Relaxed structures: Im-3m Li(111) on P63/mcm Y5Si3(0001)

3 cells of Li(111) on 1 of Y5Si3(0001), with [1-21] along [11-20]; the film is strained by −0.9% and −0.9% in the plane and +0.5% along its normal. The learned potential PET-MAD placed the film on the substrate, for up to three pairs of terminations. DFT then relaxed up to 6 Å on each side of the interface, with the rest of the substrate held and the rest of the film rigid, and the same atoms of each slab alone.

The interface (Li36Si12Y20), relaxed in r2SCAN+rVV10:
68
Lattice="8.4368 0 0 -4.2184 7.3065 0 0 0 38.4" pbc="T T F"
Y 1.134 1.966 7.696
Y -3.084 5.344 7.693
Y 1.949 7.305 7.695
Si 3.157 -0.001 7.777
Si 6.857 2.733 7.779
Si 2.64 4.569 7.782
Y 4.22 2.434 9.024
Y -0.001 4.87 9.023
Y 2.092 0 10.727
Si 5.141 0.001 10.707
Y -1.044 1.811 10.729
Si 1.652 2.855 10.704
Si -2.567 4.451 10.706
Y 3.173 5.497 10.727
Y 4.218 2.435 12.294
Y 0 4.871 12.294
Y 1.039 1.797 13.857
Si 6.771 2.878 13.907
Si 2.566 4.444 13.897
Y 5.247 5.521 13.857
Si -0.892 7.303 13.906
Y 2.159 7.304 13.854
Y 4.221 2.44 15.496
Y 0.006 4.877 15.496
Y 2.093 0.003 16.935
Y -1.043 1.813 16.933
Y 3.171 5.489 16.939
Si 5.079 -0.001 17.126
Si 1.675 2.899 17.134
Si -2.539 4.398 17.121
Y 4.237 2.426 18.757
Y -0.017 4.877 18.757
Li 1.041 1.797 19.58
Li 5.254 5.493 19.577
Li 2.136 7.293 19.575
Li 3.103 0.002 20.801
Li -1.541 2.675 20.798
Li 2.634 4.559 20.798
Li 4.211 7.284 21.584
Li 4.226 2.431 22.048
Li 0.001 4.85 22.048
Li 1.374 2.347 22.604
Li -2.838 4.926 22.6
Li 1.474 7.295 22.599
Li -1.402 2.429 23.712
Li 2.807 4.839 23.695
Li -1.385 7.295 23.716
Li 4.227 7.289 24.655
Li 4.238 2.432 24.858
Li 0.013 4.868 24.858
Li 1.423 2.429 25.786
Li -2.796 4.865 25.786
Li 1.422 7.3 25.786
Li -1.386 2.431 26.663
Li 2.832 4.867 26.663
Li -1.386 7.302 26.663
Li 4.241 2.429 27.798
Li 0.022 4.865 27.798
Li -4.196 7.3 27.798
Li 1.426 2.427 28.82
Li -2.793 4.862 28.82
Li 1.426 7.298 28.82
Li -1.38 2.425 29.488
Li 2.839 4.86 29.488
Li -1.38 7.296 29.488
Li 4.245 2.421 30.849
Li 0.026 4.857 30.849
Li -4.192 7.293 30.849

The strained slab of Im-3m Li(111) alone (Li36), relaxed in r2SCAN+rVV10:
36
Lattice="8.4368 0 0 -4.2184 7.3065 0 0 0 25.6" pbc="T T F"
Li 1.405 2.435 7.202
Li 5.603 4.856 7.207
Li 1.421 7.276 7.205
Li 7.031 2.426 8.465
Li 2.811 4.851 8.49
Li -1.399 7.3 8.454
Li 4.223 2.413 9.178
Li -0.007 4.859 9.171
Li 4.225 7.291 9.156
Li 1.403 2.416 10.236
Li 5.622 4.857 10.238
Li 1.419 7.283 10.237
Li 7.035 2.426 11.288
Li 2.821 4.852 11.301
Li -1.39 7.296 11.281
Li 4.23 2.419 12.208
Li 0.011 4.857 12.204
Li -4.205 7.293 12.195
Li 1.416 2.411 13.322
Li 5.635 4.847 13.322
Li 1.416 7.282 13.322
Li -1.392 2.413 14.2
Li 2.826 4.849 14.2
Li -1.393 7.284 14.2
Li 4.234 2.412 15.335
Li 0.016 4.847 15.335
Li -4.203 7.283 15.335
Li 1.419 2.409 16.357
Li 5.638 4.845 16.357
Li 1.419 7.28 16.357
Li -1.386 2.407 17.025
Li 2.832 4.842 17.025
Li -1.386 7.278 17.025
Li 4.238 2.404 18.386
Li 0.02 4.839 18.386
Li -4.199 7.275 18.386

The interface (Li36Si12Y20), relaxed in r2SCAN+rVV10:
68
Lattice="8.4368 0 0 -4.2184 7.3065 0 0 0 38.4" pbc="T T F"
Y 4.214 2.443 7.313
Y -0.003 4.863 7.313
Si 6.734 2.942 8.774
Si 2.519 4.362 8.777
Si -0.821 7.302 8.771
Y 6.372 0 9.013
Y 1.031 1.79 9.018
Y -3.186 5.518 9.027
Y 4.217 2.433 10.452
Y 0.006 4.868 10.452
Si 5.135 0.001 12.014
Si 1.654 2.859 12.014
Si -2.564 4.447 12.011
Y -1.032 1.788 12.071
Y 3.186 5.518 12.074
Y -2.151 7.306 12.073
Y 4.218 2.435 13.636
Y 0 4.871 13.636
Y 6.375 0.002 15.213
Y 1.038 1.796 15.195
Si -1.664 2.88 15.223
Si 2.563 4.439 15.222
Y -3.185 5.521 15.216
Si -0.891 7.305 15.222
Y 4.211 2.435 16.837
Y 0.005 4.865 16.837
Si 5.12 0.002 18.296
Y -1.068 1.85 18.31
Si 1.66 2.874 18.316
Si -2.557 4.433 18.297
Y 3.144 5.443 18.309
Y -2.08 7.305 18.317
Li 4.23 2.415 19.83
Li -0.023 4.857 19.83
Li 4.204 7.306 20.835
Li 1.446 2.494 20.878
Li 5.663 4.789 20.878
Li 1.301 7.294 20.879
Li 7.029 2.388 22.084
Li 2.825 4.886 22.081
Li -1.454 7.28 22.088
Li 4.218 2.393 23.023
Li -0.03 4.85 23.021
Li 4.196 7.261 23.409
Li 1.399 2.421 23.927
Li 5.631 4.832 23.935
Li 1.377 7.287 23.933
Li 7.024 2.409 25.084
Li 2.806 4.844 25.087
Li -1.413 7.284 25.086
Li 4.21 2.404 26.136
Li -0.008 4.839 26.136
Li 4.21 7.275 26.136
Li 1.402 2.405 27.013
Li 5.62 4.841 27.013
Li 1.402 7.277 27.013
Li 7.028 2.404 28.148
Li 2.81 4.839 28.148
Li -1.409 7.275 28.148
Li 4.213 2.401 29.171
Li -0.005 4.837 29.171
Li 4.213 7.272 29.171
Li 1.408 2.399 29.838
Li 5.626 4.835 29.838
Li 1.408 7.27 29.838
Li 7.032 2.396 31.2
Li 2.814 4.832 31.2
Li -1.405 7.267 31.2

The interface (Li36Si12Y20), relaxed in r2SCAN+rVV10:
68
Lattice="8.4368 0 0 -4.2184 7.3065 0 0 0 38.4" pbc="T T F"
Y 4.219 2.435 7.259
Si 3.308 0.134 8.722
Si 6.665 2.792 8.72
Si 2.684 4.371 8.716
Y 1.001 1.861 8.863
Y -3.102 5.506 8.862
Y 2.105 7.242 8.86
Y 0.001 4.868 10.114
Y 4.218 2.435 10.361
Si 1.621 2.872 11.825
Si -2.537 4.468 11.822
Si 0.923 7.272 11.823
Y 2.071 0.002 11.876
Y 7.4 1.791 11.877
Y 3.185 5.513 11.878
Y 4.218 2.435 13.432
Y 0 4.871 13.432
Y -3.174 5.526 14.927
Y 6.362 0.005 15.016
Y 1.049 1.801 14.95
Si 6.765 2.867 15.005
Si 2.583 4.451 15.009
Si 3.333 0.01 15.077
Y -0.013 4.763 16.588
Y 4.247 2.524 16.712
Y 2.049 0.04 17.948
Y 3.186 5.527 17.968
Si 0.881 7.259 18.005
Y 7.389 1.805 18.135
Si -2.487 4.446 18.333
Si 1.67 2.94 18.364
Li 4.068 1.585 19.725
Y 0.019 5.115 19.782
Li -3.323 5.872 20.486
Li 0.987 1.72 20.74
Li 2.874 3.798 20.688
Li 2.157 7.294 20.732
Li 6.062 3.436 20.958
Li -1.232 6.851 22.434
Li 4.366 1.885 22.59
Li 4.189 7.097 22.566
Li 0.631 4.375 22.702
Li -1.169 2.256 23.203
Li 3.369 4.544 23.292
Li -2.335 4.787 23.922
Li 1.764 1.956 24.022
Li 1.538 6.964 23.992
Li 4.624 2.279 25.314
Li -3.961 7.012 25.313
Li 0.345 4.552 25.39
Li -1.07 2.199 26.207
Li 3.148 4.635 26.207
Li -1.07 7.071 26.207
Li 1.745 2.202 27.084
Li -2.473 4.637 27.084
Li 1.746 7.073 27.084
Li 4.557 2.204 28.219
Li 0.339 4.64 28.219
Li -3.879 7.075 28.219
Li -1.071 2.203 29.242
Li 3.148 4.639 29.242
Li -1.071 7.074 29.242
Li 1.743 2.21 29.909
Li -2.475 4.646 29.909
Li 1.743 7.081 29.909
Li 4.553 2.212 31.271
Li 0.334 4.647 31.271
Li -3.884 7.083 31.271
